Relaxed structures from a DFT study of a Si dangling bond (backed by two Si and one O) near the interface of Al2O3 on Si(001)

They can include metastable forms and reference structures, such as a clean host or a free molecule. Learned potentials proposed many of the starting structures, and made any amorphous part.

A reaction's end (Al54H6O94Si104), relaxed in r2SCAN:
258
Lattice="10.8885 0 0 0 10.8885 0 0.0498 0.3116 31.9149" pbc="T T T"
O 1.456 4.264 0.019
O 4.037 7.108 0.097
Si 8.371 2.594 0.545
Si 0.24 5.313 0.517
Si 5.109 5.937 0.527
Si 6.006 10.447 0.487
Si 7.736 8.779 0.63
Si 10.696 0.451 0.678
Si 2.565 3.208 0.684
Si 3.046 8.271 0.705
Si 6.865 1.355 1.834
Si 1.384 6.98 1.796
Si 6.806 6.991 1.832
Si 1.433 1.568 1.946
Si 9.568 4.183 1.865
Si 9.492 9.711 1.877
Si 4.104 4.36 1.975
Si 4.312 9.697 1.991
Si 5.514 2.858 3.143
Si 2.842 0.174 3.223
Si 8.207 5.608 3.153
Si 0.035 8.331 3.164
Si 8.205 0.154 3.34
Si 0.008 2.873 3.311
Si 2.707 5.679 3.302
Si 5.543 8.287 3.364
Si 6.856 4.236 4.535
Si 1.417 9.694 4.541
Si 4.154 1.557 4.589
Si 1.381 4.267 4.633
Si 9.558 6.976 4.553
Si 9.565 1.52 4.672
Si 4.105 6.979 4.664
Si 6.879 9.662 4.699
Si 5.49 5.582 5.939
Si 0.07 0.145 5.954
Si 5.488 0.179 5.98
Si 2.768 2.895 5.955
Si 8.193 2.91 5.97
Si 0.02 5.632 5.963
Si 8.245 8.303 6.003
Si 2.747 8.358 5.971
Si 1.41 1.52 7.321
Si 6.848 1.541 7.344
Si 4.13 4.247 7.313
Si 9.557 4.266 7.331
Si 6.845 6.944 7.325
Si 1.397 6.986 7.33
Si 4.111 9.705 7.334
Si 9.606 9.688 7.331
Si 2.753 0.163 8.698
Si 8.233 0.165 8.679
Si 0.031 2.882 8.676
Si 5.476 2.905 8.686
Si 2.775 5.61 8.67
Si 8.205 5.611 8.703
Si 0.055 8.345 8.701
Si 5.483 8.327 8.676
Si 4.118 1.534 10.024
Si 1.399 4.25 10.022
Si 9.564 7.003 10.041
Si 6.864 9.69 10.031
Si 9.566 1.527 10.076
Si 6.844 4.251 10.056
Si 4.136 6.956 10.052
Si 1.394 9.695 10.081
Si 5.517 0.204 11.354
Si 2.744 2.869 11.378
Si 8.168 2.879 11.428
Si 0.035 5.631 11.361
Si 5.533 5.631 11.434
Si 2.762 8.308 11.402
Si 8.208 8.338 11.43
Si 0.024 0.158 11.46
Si 4.162 4.194 12.689
Si 9.523 4.314 12.703
Si 4.181 9.7 12.652
Si 1.401 1.533 12.793
Si 6.817 1.517 12.831
Si 1.379 6.951 12.765
Si 9.517 9.703 12.841
Si 6.902 6.984 12.851
Si 10.833 2.959 14.035
Si 2.82 5.541 13.995
Si 2.852 10.999 14.039
Si 10.878 8.292 14.15
Si 5.534 8.455 14.09
Si 5.437 2.886 14.183
Si 8.254 5.583 14.242
Si 8.139 0.174 14.255
Si 4.146 7.006 15.236
Si 1.428 4.212 15.342
Si 1.433 9.687 15.355
Si 4.074 1.474 15.543
Si 9.482 1.683 15.499
Si 6.798 4.225 15.579
Si 9.6 6.971 15.673
Si 6.758 9.733 15.709
Si 0.422 0.602 16.399
Si 2.107 2.277 16.513
Si 2.674 8.157 16.609
Si 0.517 5.828 16.743
Si 5.692 5.991 16.652
Si 7.955 2.738 17.048
Si 7.998 8.17 17.005
Si 5.588 0.49 17.1
O 1.58 7.029 17.159
O 6.875 6.982 17.264
O 7.015 1.359 17.514
H 0.128 0.328 17.836
O 4.806 3.086 17.819
H 4.881 5.61 17.816
O 3.599 8.726 17.794
O 2.172 2.364 18.195
H 3.915 2.896 18.152
O 0.436 5.058 18.193
O 8.538 8.804 18.386
O 8.321 3.351 18.48
H 5.173 3.704 18.486
O 5.221 0.359 18.744
Al 1.032 3.648 19.243
Al 1.612 0.864 19.268
O 1.512 10.042 19.281
Al 7.032 0.9 19.407
Al 3.748 8.278 19.45
O 8.795 0.626 19.615
O 2.487 4.66 19.613
O 5.458 7.639 19.611
O 0.351 2.064 19.684
Al 1.159 6.069 19.734
O 5.364 4.748 19.839
O 7.927 5.609 19.863
Al 8.663 9.652 19.936
Al 6.271 6.172 20.047
O 2.264 7.48 20.001
O 10.699 7.232 20.084
Al 7.712 3.771 20.161
O 6.606 2.329 20.308
O 6.932 10.186 20.348
Al 4.438 0.223 20.412
Al 0.872 8.796 20.356
O 2.899 1.088 20.49
Al 9.852 1.594 20.641
Al 3.871 4.472 20.632
O 0.246 4.713 20.558
Al 9.142 6.628 20.704
O 4.287 9.416 20.703
O 10.187 9.646 20.812
Al 6.034 8.739 20.971
O 8.098 8.107 21.083
O 9.112 3.132 21.184
O 4.14 3.059 21.644
O 6.123 6.612 21.797
O 5.244 0.751 21.911
Al 2.798 1.941 22.048
O 3.405 5.533 22.038
O 10.643 0.939 22.053
Al 5.867 2.517 22.06
O 6.955 4.066 22.053
O 1.397 9.226 22.115
Al 10.466 4.43 22.152
O 9.1 5.69 22.236
O 1.516 3.163 22.356
Al 10.657 10.043 22.524
O 6.231 9.146 22.739
Al 4.676 6.485 22.775
O 7.386 1.678 22.901
Al 8.223 8.451 22.884
Al 6.687 10.941 22.893
Al 8.343 3.126 22.991
Al 2.178 4.667 23.006
O 0.726 5.621 23.066
Al 7.243 5.583 23.1
O 10.013 8.315 23.182
O 8.37 10.225 23.246
O 2.184 0.936 23.339
O 4.001 7.981 23.272
Al 2.447 8.784 23.413
Al 0.427 1.802 23.54
O 10.085 3.173 23.472
O 5.319 2.744 23.968
O 5.505 5.578 24.002
Al 10.917 7.008 23.958
O 7.672 7.159 23.958
O 7.964 4.357 24.317
Al 5.001 9.2 24.277
O 10.758 10.836 24.252
O 3.009 4.121 24.431
O 5.762 10.844 24.495
O 1.483 7.859 24.581
Al 4.77 4.21 24.717
O 3.228 9.793 24.704
Al 9.14 10.498 24.838
Al 2.181 0.462 25.094
Al 5.102 1.437 25.09
O 1.057 2.062 25.318
O 10.261 6.176 25.366
Al 8.883 5.075 25.598
Al 7.411 7.69 25.646
O 5.723 8.304 25.646
O 3.474 1.593 25.712
O 8.562 9.061 25.702
Al 2.328 3.176 25.869
O 8.573 0.628 26.185
Al 2.011 8.447 26.21
O 7.727 6.108 26.445
O 1.459 10.231 26.433
O 4.499 4.352 26.492
O 1.86 4.935 26.534
O 5.895 2.034 26.566
O 9.886 4.237 26.814
O 3.483 7.449 26.759
Al 0.294 5.755 26.919
Al 3.397 5.714 27.068
Al 7.373 1.386 27.18
O 0.813 7.532 27.19
Al 5.197 8.122 27.417
Al 8.239 9.763 27.367
O 2.735 2.911 27.746
Al 4.736 2.873 27.679
O 7.262 8.299 27.683
Al 0.422 10.875 27.735
Al 9.688 2.991 27.996
O 9.951 9.734 27.955
O 7.977 2.664 28.179
Al 7.624 6.599 28.171
O 7.064 10.9 28.214
O 10.627 1.53 28.334
O 5.663 6.553 28.261
O 4.691 9.44 28.372
O 9.45 6.893 28.521
Al 10.652 8.143 28.487
O 0.532 5.235 28.684
O 4.436 1.364 28.769
Al 1.918 4.204 28.906
O 3.325 5.292 28.852
O 1.806 10.948 28.929
Al 2.708 1.55 28.952
O 5.609 3.787 28.956
Al 5.462 10.766 29.116
O 7.969 5.236 29.294
Al 5.012 5.412 29.417
Al 7.292 3.649 29.53
Al 9.823 5.419 29.616
O 9.918 3.527 29.684
O 1.653 2.694 29.907
O 0.571 8.587 29.893
Al 10.853 2.081 30.184
Al 1.407 9.952 30.374
O 5.71 10.935 30.832
O 0.394 0.435 31.028
O 5.538 5.569 31.033
O 7.54 3.171 31.15
O 10.297 6.035 31.161
H 8.204 8.715 31.159
H 3.439 2.901 31.523
O 2.638 9.635 31.489
O 9.789 1.997 31.878

A reaction's end (Al54H6O94Si104), relaxed in r2SCAN:
258
Lattice="10.8885 0 0 0 10.8885 0 0.0498 0.3116 31.9149" pbc="T T T"
O 1.459 4.254 0.021
O 4.043 7.099 0.1
Si 8.371 2.582 0.548
Si 0.241 5.3 0.518
Si 5.113 5.925 0.528
Si 6.009 10.433 0.491
Si 7.743 8.768 0.632
Si 10.698 0.439 0.681
Si 2.569 3.197 0.682
Si 3.049 8.259 0.707
Si 6.87 1.341 1.839
Si 1.389 6.967 1.797
Si 6.814 6.978 1.831
Si 1.439 1.556 1.944
Si 9.572 4.169 1.867
Si 9.498 9.699 1.881
Si 4.11 4.346 1.975
Si 4.318 9.682 1.994
Si 5.523 2.847 3.145
Si 2.851 0.164 3.224
Si 8.216 5.597 3.154
Si 0.045 8.32 3.166
Si 8.214 0.143 3.344
Si 0.017 2.861 3.312
Si 2.716 5.668 3.303
Si 5.552 8.274 3.365
Si 6.867 4.225 4.536
Si 1.429 9.682 4.542
Si 4.165 1.546 4.59
Si 1.391 4.255 4.632
Si 9.57 6.964 4.553
Si 9.577 1.508 4.675
Si 4.117 6.965 4.666
Si 6.89 9.649 4.699
Si 5.505 5.57 5.943
Si 0.085 0.135 5.956
Si 5.501 0.168 5.98
Si 2.781 2.885 5.954
Si 8.206 2.9 5.972
Si 0.033 5.621 5.963
Si 2.762 8.347 5.973
Si 8.26 8.293 6.003
Si 1.429 1.51 7.322
Si 6.863 1.529 7.344
Si 4.144 4.232 7.313
Si 9.573 4.256 7.333
Si 6.864 6.934 7.325
Si 1.413 6.973 7.33
Si 4.128 9.694 7.336
Si 9.623 9.676 7.332
Si 2.773 0.154 8.701
Si 8.252 0.156 8.679
Si 0.053 2.874 8.675
Si 5.488 2.89 8.687
Si 2.795 5.599 8.67
Si 8.224 5.603 8.705
Si 0.073 8.332 8.701
Si 5.505 8.319 8.676
Si 4.139 1.517 10.037
Si 1.425 4.238 10.024
Si 6.855 4.243 10.049
Si 9.588 6.99 10.046
Si 6.886 9.68 10.033
Si 9.59 1.519 10.071
Si 4.16 6.947 10.05
Si 1.415 9.684 10.078
Si 5.545 0.188 11.369
Si 2.765 2.857 11.387
Si 8.188 2.877 11.409
Si 0.069 5.623 11.365
Si 5.551 5.621 11.437
Si 2.793 8.304 11.398
Si 8.232 8.331 11.431
Si 0.048 0.148 11.454
Si 4.181 4.188 12.7
Si 9.543 4.303 12.686
Si 4.209 9.682 12.671
Si 1.42 1.515 12.797
Si 6.857 1.517 12.824
Si 1.418 6.952 12.762
Si 6.928 6.973 12.848
Si 9.542 9.697 12.839
Si 10.816 2.919 14.014
Si 2.831 5.529 14.009
Si 0.036 8.299 14.137
Si 5.561 8.423 14.11
Si 2.872 10.98 14.051
Si 5.481 2.883 14.177
Si 8.302 5.589 14.228
Si 8.176 0.182 14.255
Si 1.385 4.177 15.298
Si 4.186 6.967 15.286
Si 1.45 9.688 15.379
Si 4.109 1.467 15.525
Si 9.529 1.65 15.538
Si 6.863 4.223 15.563
Si 9.654 6.982 15.652
Si 6.799 9.737 15.695
Si 0.546 0.668 16.411
Si 2.268 2.406 16.585
H 3.679 4.691 16.6
Si 2.686 8.137 16.613
Si 0.528 5.796 16.736
Si 5.829 6.004 16.683
Si 8.097 8.223 16.977
Si 5.594 0.46 17.085
Si 7.983 2.734 17.055
O 3.681 3.956 17.229
O 1.619 6.975 17.157
O 6.986 7.035 17.225
O 6.97 1.403 17.52
H 0.182 0.339 17.826
O 3.594 8.721 17.803
H 5.176 5.596 17.926
H 3.367 4.33 18.093
O 0.443 5.029 18.195
O 2.12 2.321 18.251
O 8.617 8.837 18.369
O 8.318 3.347 18.492
O 5.181 0.398 18.726
Al 1.571 0.826 19.271
Al 1.031 3.595 19.256
O 1.496 9.998 19.291
Al 7.009 0.895 19.408
Al 3.721 8.266 19.459
O 8.77 0.629 19.63
O 2.527 4.633 19.554
O 5.429 7.615 19.602
O 0.323 2.035 19.73
Al 1.14 6.046 19.727
O 5.365 4.691 19.863
O 7.891 5.612 19.856
Al 8.655 9.661 19.931
Al 6.224 6.14 20.045
O 2.243 7.449 20.003
O 10.672 7.197 20.086
Al 7.647 3.773 20.155
O 6.581 2.308 20.319
O 6.902 10.159 20.286
Al 4.417 0.211 20.408
Al 0.844 8.768 20.366
O 2.864 1.04 20.506
Al 3.879 4.413 20.638
O 0.311 4.672 20.581
Al 9.814 1.597 20.667
Al 9.095 6.637 20.697
O 4.277 9.402 20.698
O 10.167 9.629 20.823
Al 6.024 8.72 20.959
O 8.067 8.112 21.078
O 9.08 3.15 21.184
O 4.112 3.012 21.663
O 6.095 6.604 21.795
O 5.235 0.723 21.91
O 3.376 5.491 22.027
O 10.587 0.924 22.083
Al 2.777 1.889 22.06
Al 5.846 2.492 22.07
O 6.923 4.051 22.064
Al 10.427 4.428 22.142
O 1.372 9.196 22.121
O 9.075 5.689 22.221
O 1.503 3.111 22.389
Al 10.637 10.024 22.536
O 6.216 9.134 22.731
Al 4.64 6.46 22.761
O 7.368 1.664 22.907
Al 8.194 8.441 22.887
Al 6.665 10.927 22.915
Al 8.316 3.12 22.995
Al 2.149 4.634 23.007
O 0.7 5.597 23.069
Al 7.208 5.573 23.102
O 9.985 8.295 23.184
O 2.158 0.883 23.346
O 3.978 7.961 23.264
O 8.346 10.211 23.265
Al 2.422 8.761 23.42
Al 0.409 1.803 23.538
O 10.06 3.172 23.468
O 5.299 2.721 23.98
O 5.472 5.562 23.995
Al 10.894 6.988 23.958
O 7.645 7.145 23.96
O 7.94 4.352 24.319
Al 4.977 9.173 24.279
O 10.751 10.797 24.269
O 2.987 4.107 24.439
O 5.729 10.822 24.501
O 1.46 7.832 24.583
Al 4.748 4.192 24.719
O 3.201 9.753 24.728
Al 9.13 10.473 24.852
Al 2.141 0.433 25.1
Al 5.071 1.414 25.101
O 1.031 2.049 25.315
O 10.242 6.159 25.369
Al 8.865 5.059 25.602
O 5.706 8.285 25.649
O 3.441 1.566 25.712
Al 7.393 7.672 25.65
O 8.548 9.038 25.714
Al 2.308 3.153 25.87
O 8.555 0.608 26.192
Al 1.999 8.431 26.208
O 1.436 10.211 26.446
O 4.488 4.335 26.496
O 1.845 4.913 26.546
O 7.711 6.093 26.451
O 5.871 2.008 26.574
O 9.868 4.219 26.817
O 3.468 7.43 26.764
Al 0.279 5.74 26.92
Al 3.385 5.696 27.071
Al 7.354 1.367 27.185
O 0.798 7.515 27.191
Al 5.181 8.105 27.423
Al 8.223 9.744 27.377
O 2.723 2.891 27.746
Al 4.722 2.858 27.688
O 7.241 8.283 27.692
Al 0.405 10.856 27.747
Al 9.671 2.974 27.999
O 9.934 9.717 27.968
O 7.959 2.647 28.181
Al 7.609 6.584 28.177
O 7.049 10.883 28.223
O 10.611 1.514 28.34
O 5.647 6.535 28.265
O 4.675 9.424 28.38
O 9.434 6.881 28.53
Al 10.641 8.126 28.492
O 0.515 5.221 28.686
O 4.423 1.349 28.78
Al 1.902 4.189 28.898
O 3.312 5.274 28.855
O 1.793 10.933 28.934
Al 2.695 1.535 28.956
O 5.597 3.77 28.963
Al 5.448 10.749 29.123
O 7.956 5.22 29.298
Al 4.998 5.395 29.422
Al 7.279 3.633 29.535
Al 9.809 5.405 29.62
O 9.903 3.511 29.686
O 1.639 2.683 29.907
O 0.566 8.571 29.895
Al 10.842 2.067 30.185
Al 1.402 9.935 30.378
O 5.707 10.919 30.838
O 0.389 0.42 31.031
O 5.534 5.554 31.034
O 7.535 3.157 31.156
O 10.292 6.018 31.165
H 8.213 8.707 31.161
H 3.44 2.893 31.517
O 2.635 9.622 31.492
O 9.789 1.985 31.882

A reaction's end (Al54H6O94Si104), relaxed in r2SCAN:
258
Lattice="10.8885 0 0 0 10.8885 0 0.0498 0.3116 31.9149" pbc="T T T"
O 4.059 7.095 0.091
Si 0.257 5.296 0.51
Si 5.126 5.921 0.525
Si 6.02 10.429 0.49
Si 8.377 2.574 0.551
Si 7.756 8.766 0.622
Si 10.706 0.427 0.683
Si 2.585 3.2 0.665
Si 3.062 8.256 0.692
Si 6.882 1.331 1.842
Si 1.405 6.962 1.789
Si 6.832 6.973 1.821
Si 1.456 1.554 1.928
Si 9.594 4.158 1.86
Si 9.508 9.688 1.88
Si 4.123 4.341 1.968
Si 4.33 9.675 1.987
Si 5.537 2.841 3.139
Si 8.237 5.591 3.14
Si 2.867 0.163 3.211
Si 0.061 8.312 3.16
Si 8.229 0.133 3.344
Si 0.038 2.854 3.306
Si 2.731 5.662 3.296
Si 5.568 8.267 3.356
Si 6.891 4.216 4.52
Si 9.588 6.954 4.546
Si 1.449 9.677 4.528
Si 4.183 1.538 4.583
Si 1.412 4.247 4.628
Si 9.599 1.498 4.667
Si 4.137 6.956 4.657
Si 6.906 9.637 4.696
Si 0.109 0.125 5.945
Si 5.532 5.558 5.925
Si 5.519 0.16 5.974
Si 2.804 2.877 5.951
Si 8.229 2.893 5.959
Si 0.053 5.614 5.957
Si 2.782 8.343 5.959
Si 8.278 8.28 5.998
Si 1.451 1.497 7.314
Si 6.888 1.52 7.332
Si 4.181 4.223 7.301
Si 9.596 4.244 7.323
Si 6.884 6.915 7.318
Si 1.436 6.97 7.318
Si 4.146 9.685 7.328
Si 9.648 9.665 7.318
Si 2.834 5.6 8.643
Si 2.794 0.143 8.698
Si 8.28 0.146 8.66
Si 0.077 2.864 8.663
Si 5.519 2.878 8.683
Si 8.247 5.585 8.699
Si 0.097 8.328 8.694
Si 5.522 8.303 8.661
Si 4.17 1.501 10.029
Si 1.475 4.232 9.981
Si 4.175 6.946 10.049
Si 9.614 6.978 10.031
Si 6.915 9.66 10
Si 9.616 1.503 10.06
Si 6.889 4.221 10.054
Si 1.434 9.678 10.082
Si 5.574 0.147 11.342
Si 0.133 5.615 11.314
Si 8.223 2.843 11.418
Si 2.798 2.86 11.364
Si 5.575 5.614 11.418
Si 2.803 8.299 11.412
Si 8.254 8.324 11.41
Si 0.071 0.147 11.461
Si 9.644 4.277 12.622
Si 4.209 4.187 12.684
Si 4.237 9.671 12.676
Si 6.877 1.449 12.812
Si 1.456 1.533 12.785
Si 1.426 6.934 12.771
Si 6.945 6.97 12.822
Si 9.556 9.684 12.832
Si 2.928 0.142 14.035
Si 10.886 2.941 14.04
Si 2.87 5.532 14.011
Si 5.52 2.852 14.122
Si 8.403 5.586 14.095
Si 0.025 8.289 14.149
Si 5.551 8.379 14.126
Si 8.181 11.005 14.285
Si 7.049 4.15 15.343
Si 1.463 4.221 15.348
Si 4.203 6.918 15.336
Si 1.506 9.695 15.307
Si 9.557 1.628 15.511
Si 4.14 1.528 15.558
Si 9.597 6.954 15.65
Si 6.766 9.659 15.74
Si 0.544 0.615 16.383
Si 5.827 5.683 16.52
Si 2.191 2.34 16.573
Si 2.701 8.181 16.603
Si 0.528 5.86 16.718
Si 8.024 2.717 17.018
Si 7.92 8.019 17.04
Si 5.605 0.467 17.091
O 1.523 7.121 17.106
O 6.83 6.773 17.304
O 5.167 4.505 17.433
O 6.985 1.41 17.5
H 0.216 0.331 17.812
O 3.554 8.814 17.815
H 3.864 6.443 18.017
O 2.142 2.429 18.239
O 0.462 5.11 18.177
H 5.092 4.583 18.432
O 8.468 8.683 18.405
O 8.373 3.342 18.452
H 3.463 5.999 18.454
O 5.194 0.429 18.739
Al 1.579 0.901 19.26
Al 0.954 3.672 19.252
O 1.452 10.08 19.312
Al 7.009 0.906 19.406
Al 3.707 8.268 19.45
O 8.767 0.599 19.591
O 0.303 2.074 19.701
O 2.369 4.686 19.74
O 5.428 7.637 19.656
Al 1.081 6.095 19.765
O 5.225 4.829 19.872
O 7.884 5.567 19.89
Al 8.621 9.594 19.925
O 2.203 7.509 20.017
Al 7.755 3.739 20.137
Al 6.247 6.171 20.123
O 10.648 7.269 20.105
O 6.587 2.357 20.281
O 6.907 10.17 20.312
Al 4.382 0.26 20.409
Al 0.829 8.823 20.371
O 2.841 1.109 20.516
O 0.048 4.764 20.5
Al 9.823 1.54 20.651
Al 3.784 4.471 20.703
Al 9.137 6.557 20.731
O 4.239 9.446 20.678
O 10.13 9.655 20.826
Al 5.971 8.783 20.96
O 8.073 8.063 21.089
O 9.091 3.08 21.209
O 4.092 3.049 21.683
O 5.252 0.749 21.882
O 6.111 6.574 21.858
Al 2.672 2.005 22.041
O 10.596 0.919 22.087
Al 5.84 2.518 22.062
O 6.923 4.047 22.072
O 3.383 5.552 22.103
O 1.347 9.24 22.142
O 1.447 3.295 22.24
Al 10.494 4.369 22.161
O 9.072 5.64 22.279
Al 10.591 10.021 22.54
O 6.183 9.146 22.726
Al 4.667 6.482 22.829
O 7.368 1.666 22.906
Al 8.179 8.42 22.877
Al 6.659 10.94 22.893
Al 8.32 3.12 22.998
Al 2.144 4.702 23.042
O 0.691 5.644 23.065
Al 7.222 5.556 23.123
O 9.971 8.307 23.203
O 3.97 7.976 23.296
O 8.326 10.196 23.252
O 2.081 1.041 23.375
Al 2.413 8.78 23.419
O 10.065 3.137 23.513
Al 0.301 1.705 23.651
O 5.297 2.73 23.982
Al 10.876 7.004 23.976
O 7.634 7.147 23.976
O 5.47 5.563 24.06
O 7.935 4.331 24.342
Al 4.969 9.209 24.275
O 10.679 10.829 24.286
O 2.954 4.063 24.437
O 5.751 10.841 24.501
O 1.452 7.862 24.599
O 3.212 9.854 24.632
Al 4.72 4.182 24.73
Al 9.062 10.471 24.856
Al 2.177 0.463 25.113
Al 5.084 1.428 25.104
O 1.002 2.013 25.416
O 10.232 6.158 25.38
Al 8.851 5.061 25.614
O 3.455 1.59 25.734
Al 7.363 7.672 25.658
O 5.68 8.307 25.657
O 8.514 9.04 25.728
Al 2.283 3.157 25.903
O 8.531 0.612 26.2
Al 1.95 8.404 26.247
O 1.448 10.195 26.43
O 4.45 4.326 26.507
O 1.828 4.927 26.529
O 7.697 6.096 26.461
O 5.866 2.018 26.586
O 9.853 4.222 26.833
O 3.438 7.434 26.776
Al 0.261 5.723 26.934
Al 3.361 5.694 27.089
Al 7.34 1.369 27.203
O 0.762 7.5 27.215
Al 5.16 8.109 27.43
Al 8.203 9.741 27.393
Al 4.698 2.852 27.692
O 7.218 8.281 27.709
Al 0.397 10.861 27.723
O 2.695 2.902 27.776
Al 9.661 2.971 28.012
O 9.926 9.716 27.962
O 7.949 2.643 28.2
Al 7.59 6.58 28.187
O 7.032 10.88 28.233
O 10.594 1.505 28.349
O 5.621 6.529 28.261
O 4.654 9.422 28.393
Al 10.612 8.125 28.513
O 9.409 6.88 28.553
O 0.505 5.21 28.697
O 4.402 1.343 28.782
O 3.29 5.276 28.876
O 1.778 10.924 28.921
Al 2.674 1.529 28.966
O 5.577 3.764 28.968
Al 1.887 4.184 28.963
Al 5.431 10.747 29.131
O 7.939 5.212 29.304
Al 4.983 5.39 29.426
Al 7.258 3.629 29.547
Al 9.792 5.397 29.631
O 9.898 3.505 29.698
O 1.624 2.66 29.938
O 0.552 8.561 29.909
Al 10.823 2.049 30.193
Al 1.397 9.925 30.372
O 5.705 10.926 30.841
O 0.385 0.402 31.031
O 5.542 5.546 31.03
H 8.227 8.709 31.15
O 7.533 3.152 31.165
O 10.291 6.015 31.168
H 3.463 2.904 31.499
O 2.645 9.613 31.472
O 9.787 1.968 31.882
O 1.532 4.575 31.907
